Relaxed structures from a DFT study of BHCl2 adsorbed on Ru(0001)

They can include metastable forms and reference structures, such as a clean host or a free molecule. Learned potentials proposed many of the starting structures, and made any amorphous part.

A slab (BCl2HRu64), relaxed in rev-vdW-DF2 with the first 32 atoms held:
68
Lattice="10.8425 0 0 -5.4212 9.3898 0 0 0 22.5" pbc="T T F"
Ru 0 1.565 6
Ru 2.711 1.565 6
Ru 5.421 1.565 6
Ru 8.132 1.565 6
Ru -1.355 3.912 6
Ru 1.355 3.912 6
Ru 4.066 3.912 6
Ru 6.777 3.912 6
Ru -2.711 6.26 6
Ru 0 6.26 6
Ru 2.711 6.26 6
Ru 5.421 6.26 6
Ru -4.066 8.607 6
Ru -1.355 8.607 6
Ru 1.355 8.607 6
Ru 4.066 8.607 6
Ru 1.355 0.783 8.138
Ru 4.066 0.783 8.138
Ru 6.777 0.783 8.138
Ru 9.487 0.783 8.138
Ru 0 3.13 8.138
Ru 2.711 3.13 8.138
Ru 5.421 3.13 8.138
Ru 8.132 3.13 8.138
Ru -1.355 5.477 8.138
Ru 1.355 5.477 8.138
Ru 4.066 5.477 8.138
Ru 6.777 5.477 8.138
Ru -2.711 7.825 8.138
Ru 0 7.825 8.138
Ru 2.711 7.825 8.138
Ru 5.421 7.825 8.138
Ru 0.003 1.561 10.265
Ru 2.719 1.563 10.264
Ru 5.425 1.566 10.276
Ru 8.139 1.555 10.277
Ru -1.347 3.909 10.274
Ru 1.364 3.901 10.27
Ru 4.075 3.906 10.274
Ru 6.78 3.907 10.274
Ru -2.703 6.256 10.274
Ru 0.009 6.257 10.274
Ru 2.719 6.255 10.26
Ru 5.424 6.258 10.277
Ru -4.061 8.6 10.265
Ru -1.355 8.609 10.271
Ru 1.362 8.604 10.261
Ru 4.074 8.604 10.262
Ru 6.803 0.785 12.322
Ru 9.481 0.78 12.327
Ru -0.039 3.147 12.323
Ru 8.131 3.12 12.329
Ru 5.464 3.153 12.33
Ru -1.346 5.479 12.326
Ru 1.346 5.493 12.317
Ru 4.084 5.495 12.324
Ru 6.773 5.474 12.33
Ru -2.713 7.771 12.324
Ru 0.01 7.802 12.317
Ru 2.71 7.823 12.33
Ru 5.417 7.812 12.329
Ru 4.115 0.747 12.398
Ru 1.309 0.752 12.389
Ru 2.71 3.189 12.4
B 2.599 1.49 13.971
H 1.447 0.829 14.163
Cl 3.964 0.503 14.849
Cl 2.438 3.16 14.854

A slab (BCl2HRu64), relaxed in rev-vdW-DF2 with the first 32 atoms held:
68
Lattice="10.8425 0 0 -5.4212 9.3898 0 0 0 22.5" pbc="T T F"
Ru 0 1.565 6
Ru 2.711 1.565 6
Ru 5.421 1.565 6
Ru 8.132 1.565 6
Ru -1.355 3.912 6
Ru 1.355 3.912 6
Ru 4.066 3.912 6
Ru 6.777 3.912 6
Ru -2.711 6.26 6
Ru 0 6.26 6
Ru 2.711 6.26 6
Ru 5.421 6.26 6
Ru -4.066 8.607 6
Ru -1.355 8.607 6
Ru 1.355 8.607 6
Ru 4.066 8.607 6
Ru 1.355 0.783 8.138
Ru 4.066 0.783 8.138
Ru 6.777 0.783 8.138
Ru 9.487 0.783 8.138
Ru 0 3.13 8.138
Ru 2.711 3.13 8.138
Ru 5.421 3.13 8.138
Ru 8.132 3.13 8.138
Ru -1.355 5.477 8.138
Ru 1.355 5.477 8.138
Ru 4.066 5.477 8.138
Ru 6.777 5.477 8.138
Ru -2.711 7.825 8.138
Ru 0 7.825 8.138
Ru 2.711 7.825 8.138
Ru 5.421 7.825 8.138
Ru 0.008 1.559 10.27
Ru 2.709 1.56 10.271
Ru 5.436 1.56 10.266
Ru 8.141 1.563 10.292
Ru -1.35 3.911 10.271
Ru 1.374 3.915 10.254
Ru 4.073 3.902 10.278
Ru 6.776 3.908 10.259
Ru 0.003 6.249 10.269
Ru -2.699 6.25 10.265
Ru 2.712 6.259 10.278
Ru 5.434 6.259 10.282
Ru -4.062 8.61 10.265
Ru -1.349 8.603 10.265
Ru 1.366 8.609 10.265
Ru 4.068 8.599 10.26
Ru 1.403 0.766 12.325
Ru 4.072 0.779 12.328
Ru 6.74 0.753 12.328
Ru 2.724 3.125 12.325
Ru 5.4 3.124 12.324
Ru -1.341 5.523 12.326
Ru 1.361 5.488 12.326
Ru 4.071 5.474 12.331
Ru 6.765 5.491 12.319
Ru -2.711 7.822 12.324
Ru 0.003 7.828 12.328
Ru 2.696 7.803 12.325
Ru 5.431 7.802 12.318
Ru 9.494 0.748 12.399
Ru 0.029 3.144 12.389
Ru 8.11 3.146 12.397
B -1.212 2.424 14.032
H -0.07 3.087 14.186
Cl 9.796 0.743 14.865
Cl 8.253 3.396 14.867
